Relaxed structures from a DFT study of SOCl2 adsorbed on hydroxylated anatase TiO2(001), with 4.7 terminal OH per nm²

They can include metastable forms and reference structures, such as a clean host or a free molecule. Learned potentials proposed many of the starting structures, and made any amorphous part.

A slab (Cl2H12O79STi36), relaxed in r2SCAN+rVV10 with the first 63 atoms held:
130
Lattice="11.3252 0 0 0 11.3252 0 0 0 33" pbc="T T F"
H 8.209 0.358 5
H 1.219 0.565 5.51
H 5.074 3.08 5.616
O 7.602 0.597 5.709
H 11.316 2.146 5.725
O 0.296 0.587 5.818
O 3.492 0.589 5.821
H 3.692 1.567 5.768
H 7.426 2.144 5.76
O 11.254 3.138 5.788
O 4.137 3.077 5.883
O 7.269 3.125 5.881
O 0.017 5.879 6.621
O 3.733 5.895 6.627
O 7.56 5.909 6.598
O 11.28 9.149 6.622
O 3.805 9.166 6.598
O 7.571 9.197 6.658
Ti 11.31 4.165 7.205
Ti 3.755 10.856 7.22
Ti 7.536 10.867 7.233
Ti 3.772 4.221 7.28
Ti 7.527 4.213 7.252
Ti 11.322 10.812 7.269
Ti -0.001 7.499 7.414
Ti 3.772 7.538 7.405
Ti 7.549 7.511 7.417
O 9.453 11.131 7.65
O 5.666 11.151 7.643
O 1.909 3.917 7.657
O 9.411 4.004 7.693
O 5.644 4.198 7.778
O 5.663 7.532 7.775
O 9.434 7.519 7.785
O 1.884 7.566 7.78
O 1.871 10.9 7.752
O 3.765 3.738 9.233
O 7.541 3.722 9.218
O 11.323 3.737 9.187
O 7.551 11.246 9.197
O 11.315 11.25 9.237
O 3.781 11.277 9.204
O 3.774 7.502 9.328
O 7.546 7.479 9.333
O 11.324 7.494 9.337
Ti 1.874 3.714 9.639
Ti 9.431 3.734 9.633
Ti 5.655 11.305 9.639
Ti 9.438 11.298 9.65
Ti 5.659 3.75 9.663
Ti 1.887 7.501 9.727
Ti 5.658 7.518 9.728
Ti 9.437 7.51 9.728
Ti 1.89 11.271 9.658
O 1.877 1.839 10.058
O 5.665 1.846 10.059
O 9.434 1.844 10.06
O 1.883 5.615 10.093
O 5.657 5.631 10.125
O 9.435 5.617 10.103
O 1.894 9.389 10.119
O 5.66 9.404 10.093
O 9.427 9.398 10.096
O 5.651 11.288 11.613
O 9.445 11.294 11.637
O 1.878 3.72 11.672
O 5.666 3.723 11.692
O 9.428 3.724 11.678
O 1.883 7.511 11.673
O 5.655 7.517 11.697
O 9.433 7.508 11.687
O 1.876 11.292 11.653
Ti 1.88 9.411 12.041
Ti 5.653 9.411 12.031
Ti 9.431 9.414 12.029
Ti 5.653 1.835 12.083
Ti 1.89 1.856 12.106
Ti 9.436 1.865 12.094
Ti 1.881 5.607 12.096
Ti 5.665 5.592 12.123
Ti 9.433 5.6 12.124
O 3.765 9.412 12.436
O 7.544 9.397 12.422
O 11.319 9.38 12.439
O 3.768 1.833 12.53
O 7.556 1.807 12.503
O 11.317 1.823 12.549
O 3.776 5.617 12.527
O 11.322 5.591 12.538
O 7.54 5.615 12.572
O 5.674 1.503 13.996
O 1.894 6.015 13.994
O 1.874 9.443 14
O 9.431 9.442 13.976
O 5.658 9.459 13.978
O 1.888 1.686 14.078
O 9.416 1.706 14.09
O 5.63 5.789 14.111
O 9.451 5.866 14.063
Ti 7.542 9.388 14.341
Ti 3.768 9.432 14.355
Ti 11.313 9.407 14.355
Ti 0.007 1.448 14.52
Ti 3.788 1.421 14.524
Ti 7.545 1.389 14.468
Ti 0.008 6.082 14.506
Ti 3.771 6.098 14.482
Ti 7.555 6.043 14.553
O 3.796 7.777 15.115
O 7.527 7.763 15.12
O 11.309 7.789 15.133
O 7.563 11.052 15.121
O 11.3 11.113 15.114
O 3.754 11.06 15.161
O 4.011 2.473 15.93
O 7.289 2.467 15.947
O 0.217 5.024 15.906
O 3.438 4.974 15.908
O 11.321 2.482 16.043
H 3.844 3.458 15.99
H 0.086 4.043 16.04
O 7.615 5.034 15.985
H 7.584 4.044 16.055
H 2.509 4.987 16.195
H 6.384 2.429 16.298
H 11.271 2.069 16.919
S 9.322 0.248 17.488
Cl 9.561 9.489 17.458
O 10.437 0.8 18.229
Cl 7.659 0.32 18.73

A slab (Cl2H12O79STi36), relaxed in r2SCAN+rVV10 with the first 63 atoms held:
130
Lattice="11.3252 0 0 0 11.3252 0 0 0 33" pbc="T T F"
H 8.209 0.358 5
H 1.219 0.565 5.51
H 5.074 3.08 5.616
O 7.602 0.597 5.709
H 11.316 2.146 5.725
O 0.296 0.587 5.818
O 3.492 0.589 5.821
H 3.692 1.567 5.768
H 7.426 2.144 5.76
O 11.254 3.138 5.788
O 4.137 3.077 5.883
O 7.269 3.125 5.881
O 0.017 5.879 6.621
O 3.733 5.895 6.627
O 7.56 5.909 6.598
O 11.28 9.149 6.622
O 3.805 9.166 6.598
O 7.571 9.197 6.658
Ti 11.31 4.165 7.205
Ti 3.755 10.856 7.22
Ti 7.536 10.867 7.233
Ti 3.772 4.221 7.28
Ti 7.527 4.213 7.252
Ti 11.322 10.812 7.269
Ti -0.001 7.499 7.414
Ti 3.772 7.538 7.405
Ti 7.549 7.511 7.417
O 9.453 11.131 7.65
O 5.666 11.151 7.643
O 1.909 3.917 7.657
O 9.411 4.004 7.693
O 5.644 4.198 7.778
O 5.663 7.532 7.775
O 9.434 7.519 7.785
O 1.884 7.566 7.78
O 1.871 10.9 7.752
O 3.765 3.738 9.233
O 7.541 3.722 9.218
O 11.323 3.737 9.187
O 7.551 11.246 9.197
O 11.315 11.25 9.237
O 3.781 11.277 9.204
O 3.774 7.502 9.328
O 7.546 7.479 9.333
O 11.324 7.494 9.337
Ti 1.874 3.714 9.639
Ti 9.431 3.734 9.633
Ti 5.655 11.305 9.639
Ti 9.438 11.298 9.65
Ti 5.659 3.75 9.663
Ti 1.887 7.501 9.727
Ti 5.658 7.518 9.728
Ti 9.437 7.51 9.728
Ti 1.89 11.271 9.658
O 1.877 1.839 10.058
O 5.665 1.846 10.059
O 9.434 1.844 10.06
O 1.883 5.615 10.093
O 5.657 5.631 10.125
O 9.435 5.617 10.103
O 1.894 9.389 10.119
O 5.66 9.404 10.093
O 9.427 9.398 10.096
O 5.649 11.289 11.614
O 9.442 11.293 11.636
O 1.874 3.72 11.672
O 5.672 3.722 11.692
O 9.423 3.724 11.678
O 1.884 7.511 11.672
O 5.656 7.517 11.699
O 9.435 7.509 11.688
O 1.881 11.291 11.653
Ti 1.883 9.411 12.04
Ti 5.656 9.411 12.032
Ti 9.434 9.414 12.031
Ti 5.658 1.835 12.086
Ti 1.883 1.856 12.105
Ti 9.429 1.864 12.093
Ti 1.879 5.608 12.095
Ti 5.668 5.591 12.123
Ti 9.431 5.6 12.124
O 3.769 9.407 12.44
O 7.546 9.4 12.424
O 11.322 9.382 12.438
O 3.767 1.838 12.527
O 7.553 1.804 12.511
O 11.312 1.819 12.543
O 3.776 5.609 12.527
O 11.321 5.59 12.537
O 7.541 5.622 12.571
O 5.67 1.508 14.003
O 1.893 6.023 13.991
O 1.881 9.435 13.993
O 9.436 9.447 13.981
O 5.658 9.475 13.981
O 1.881 1.679 14.072
O 9.415 1.707 14.087
O 5.632 5.782 14.111
O 9.45 5.861 14.065
Ti 7.545 9.403 14.344
Ti 3.77 9.422 14.358
Ti 11.322 9.407 14.355
Ti 3.788 1.422 14.507
Ti 7.55 1.394 14.491
Ti 11.32 1.441 14.516
Ti 0.006 6.082 14.506
Ti 3.772 6.085 14.478
Ti 7.556 6.053 14.556
O 3.811 7.767 15.103
O 7.53 7.775 15.12
O 11.296 7.787 15.132
O 7.573 11.06 15.132
O 11.31 11.108 15.113
O 3.745 11.063 15.167
O 3.947 2.458 15.934
O 0.229 5.025 15.905
O 3.42 4.967 15.905
O 7.283 2.488 15.95
O 11.316 2.482 16.037
H 3.795 3.447 15.996
H 0.088 4.045 16.038
O 7.612 5.047 15.987
H 7.574 4.055 16.057
H 2.487 4.988 16.182
H 6.397 2.425 16.341
H 11.173 2.075 16.905
Cl 1.831 9.433 17.403
S 2.2 0.174 17.56
O 3.322 0.342 18.434
Cl 0.448 0.663 18.693

A slab (Cl2H12O79STi36), relaxed in r2SCAN+rVV10 with the first 63 atoms held:
130
Lattice="11.3252 0 0 0 11.3252 0 0 0 33" pbc="T T F"
H 8.209 0.358 5
H 1.219 0.565 5.51
H 5.074 3.08 5.616
O 7.602 0.597 5.709
H 11.316 2.146 5.725
O 0.296 0.587 5.818
O 3.492 0.589 5.821
H 3.692 1.567 5.768
H 7.426 2.144 5.76
O 11.254 3.138 5.788
O 4.137 3.077 5.883
O 7.269 3.125 5.881
O 0.017 5.879 6.621
O 3.733 5.895 6.627
O 7.56 5.909 6.598
O 11.28 9.149 6.622
O 3.805 9.166 6.598
O 7.571 9.197 6.658
Ti 11.31 4.165 7.205
Ti 3.755 10.856 7.22
Ti 7.536 10.867 7.233
Ti 3.772 4.221 7.28
Ti 7.527 4.213 7.252
Ti 11.322 10.812 7.269
Ti -0.001 7.499 7.414
Ti 3.772 7.538 7.405
Ti 7.549 7.511 7.417
O 9.453 11.131 7.65
O 5.666 11.151 7.643
O 1.909 3.917 7.657
O 9.411 4.004 7.693
O 5.644 4.198 7.778
O 5.663 7.532 7.775
O 9.434 7.519 7.785
O 1.884 7.566 7.78
O 1.871 10.9 7.752
O 3.765 3.738 9.233
O 7.541 3.722 9.218
O 11.323 3.737 9.187
O 7.551 11.246 9.197
O 11.315 11.25 9.237
O 3.781 11.277 9.204
O 3.774 7.502 9.328
O 7.546 7.479 9.333
O 11.324 7.494 9.337
Ti 1.874 3.714 9.639
Ti 9.431 3.734 9.633
Ti 5.655 11.305 9.639
Ti 9.438 11.298 9.65
Ti 5.659 3.75 9.663
Ti 1.887 7.501 9.727
Ti 5.658 7.518 9.728
Ti 9.437 7.51 9.728
Ti 1.89 11.271 9.658
O 1.877 1.839 10.058
O 5.665 1.846 10.059
O 9.434 1.844 10.06
O 1.883 5.615 10.093
O 5.657 5.631 10.125
O 9.435 5.617 10.103
O 1.894 9.389 10.119
O 5.66 9.404 10.093
O 9.427 9.398 10.096
O 5.649 11.287 11.609
O 9.441 11.295 11.637
O 1.878 3.721 11.67
O 5.662 3.722 11.692
O 9.431 3.725 11.678
O 1.883 7.51 11.676
O 5.664 7.518 11.699
O 9.427 7.509 11.686
O 1.879 11.293 11.657
Ti 1.881 9.412 12.044
Ti 5.659 9.41 12.035
Ti 9.428 9.415 12.028
Ti 5.652 1.83 12.084
Ti 1.886 1.858 12.106
Ti 9.433 1.865 12.096
Ti 1.884 5.606 12.095
Ti 5.666 5.588 12.121
Ti 9.431 5.601 12.123
O 3.769 9.415 12.437
O 7.544 9.416 12.433
O 11.319 9.386 12.438
O 3.763 1.834 12.53
O 7.553 1.815 12.504
O 11.317 1.816 12.548
O 3.779 5.624 12.527
O 11.324 5.593 12.533
O 7.539 5.612 12.57
O 5.669 1.471 13.983
O 1.897 5.983 14.001
O 1.874 9.425 13.997
O 9.433 9.417 13.972
O 5.661 9.459 13.985
O 1.882 1.723 14.088
O 9.416 1.717 14.088
O 5.634 5.778 14.116
O 9.45 5.878 14.059
Ti 3.769 9.432 14.354
Ti 7.548 9.409 14.357
Ti 11.309 9.406 14.354
Ti 0.004 1.448 14.518
Ti 3.786 1.424 14.518
Ti 7.545 1.403 14.474
Ti 0.013 6.072 14.498
Ti 3.775 6.093 14.486
Ti 7.552 6.049 14.551
O 0 7.774 15.133
O 3.796 7.772 15.11
O 7.526 7.764 15.131
O 7.578 11.066 15.121
O 11.312 11.109 15.082
O 3.736 11.063 15.154
O 4.052 2.488 15.912
O 7.22 2.518 15.904
O 0.18 5.027 15.913
O 3.457 4.982 15.928
H 3.859 3.468 15.983
H 0.058 4.044 16.044
O 7.637 5.061 16
O 11.288 2.48 16.055
H 7.57 4.069 16.059
H 6.291 2.503 16.197
H 2.537 5.006 16.238
H 10.925 2.116 16.869
O 9.494 9.249 16.963
S 9.473 7.854 17.348
Cl 7.924 7.645 18.725
Cl 11.081 7.574 18.657

A slab (Cl2H12O79STi36), relaxed in r2SCAN+rVV10 with the first 63 atoms held:
130
Lattice="11.3252 0 0 0 11.3252 0 0 0 33" pbc="T T F"
H 8.209 0.358 5
H 1.219 0.565 5.51
H 5.074 3.08 5.616
O 7.602 0.597 5.709
H 11.316 2.146 5.725
O 0.296 0.587 5.818
O 3.492 0.589 5.821
H 3.692 1.567 5.768
H 7.426 2.144 5.76
O 11.254 3.138 5.788
O 4.137 3.077 5.883
O 7.269 3.125 5.881
O 0.017 5.879 6.621
O 3.733 5.895 6.627
O 7.56 5.909 6.598
O 11.28 9.149 6.622
O 3.805 9.166 6.598
O 7.571 9.197 6.658
Ti 11.31 4.165 7.205
Ti 3.755 10.856 7.22
Ti 7.536 10.867 7.233
Ti 3.772 4.221 7.28
Ti 7.527 4.213 7.252
Ti 11.322 10.812 7.269
Ti -0.001 7.499 7.414
Ti 3.772 7.538 7.405
Ti 7.549 7.511 7.417
O 9.453 11.131 7.65
O 5.666 11.151 7.643
O 1.909 3.917 7.657
O 9.411 4.004 7.693
O 5.644 4.198 7.778
O 5.663 7.532 7.775
O 9.434 7.519 7.785
O 1.884 7.566 7.78
O 1.871 10.9 7.752
O 3.765 3.738 9.233
O 7.541 3.722 9.218
O 11.323 3.737 9.187
O 7.551 11.246 9.197
O 11.315 11.25 9.237
O 3.781 11.277 9.204
O 3.774 7.502 9.328
O 7.546 7.479 9.333
O 11.324 7.494 9.337
Ti 1.874 3.714 9.639
Ti 9.431 3.734 9.633
Ti 5.655 11.305 9.639
Ti 9.438 11.298 9.65
Ti 5.659 3.75 9.663
Ti 1.887 7.501 9.727
Ti 5.658 7.518 9.728
Ti 9.437 7.51 9.728
Ti 1.89 11.271 9.658
O 1.877 1.839 10.058
O 5.665 1.846 10.059
O 9.434 1.844 10.06
O 1.883 5.615 10.093
O 5.657 5.631 10.125
O 9.435 5.617 10.103
O 1.894 9.389 10.119
O 5.66 9.404 10.093
O 9.427 9.398 10.096
O 5.648 11.286 11.604
O 9.442 11.296 11.638
O 1.87 3.721 11.672
O 5.674 3.721 11.692
O 9.428 3.726 11.678
O 1.888 7.51 11.672
O 5.66 7.517 11.701
O 9.431 7.51 11.687
O 1.886 11.292 11.655
Ti 1.886 9.411 12.039
Ti 5.659 9.409 12.033
Ti 9.434 9.415 12.031
Ti 5.659 1.828 12.079
Ti 1.884 1.858 12.108
Ti 9.432 1.868 12.094
Ti 1.878 5.609 12.097
Ti 5.672 5.587 12.124
Ti 9.433 5.604 12.126
O 3.772 9.411 12.44
O 7.546 9.41 12.425
O 11.324 9.383 12.432
O 3.767 1.849 12.527
O 7.554 1.812 12.511
O 11.313 1.816 12.546
O 3.778 5.61 12.527
O 11.322 5.597 12.54
O 7.543 5.622 12.574
O 5.668 1.425 13.974
O 1.894 6.023 13.994
O 1.884 9.418 13.992
O 9.437 9.427 13.978
O 5.659 9.486 13.983
O 1.887 1.681 14.081
O 9.414 1.723 14.093
O 5.635 5.769 14.115
O 9.452 5.876 14.067
Ti 7.546 9.408 14.347
Ti 11.322 9.402 14.349
Ti 3.77 9.421 14.358
Ti 3.789 1.414 14.499
Ti 7.543 1.393 14.484
Ti 11.311 1.435 14.517
Ti 0.008 6.089 14.513
Ti 3.774 6.08 14.474
Ti 7.558 6.057 14.561
O 3.824 7.763 15.098
O 7.52 7.778 15.123
O 7.595 11.057 15.143
O 11.321 11.093 15.098
O 11.312 7.791 15.153
O 3.731 11.062 15.175
O 4.069 2.475 15.903
O 7.164 2.518 15.885
O 0.221 5.02 15.903
O 3.418 4.952 15.897
O 11.303 2.479 16.032
H 3.849 3.452 15.972
H 0.068 4.037 16.023
O 7.62 5.06 16.001
H 6.22 2.529 16.129
H 7.551 4.07 16.061
H 2.481 4.962 16.16
H 0.439 2.089 16.791
Cl 2.063 9.397 17.5
O 1.784 0.932 17.594
S 2.821 11.309 17.922
Cl 2.842 11.15 20.001
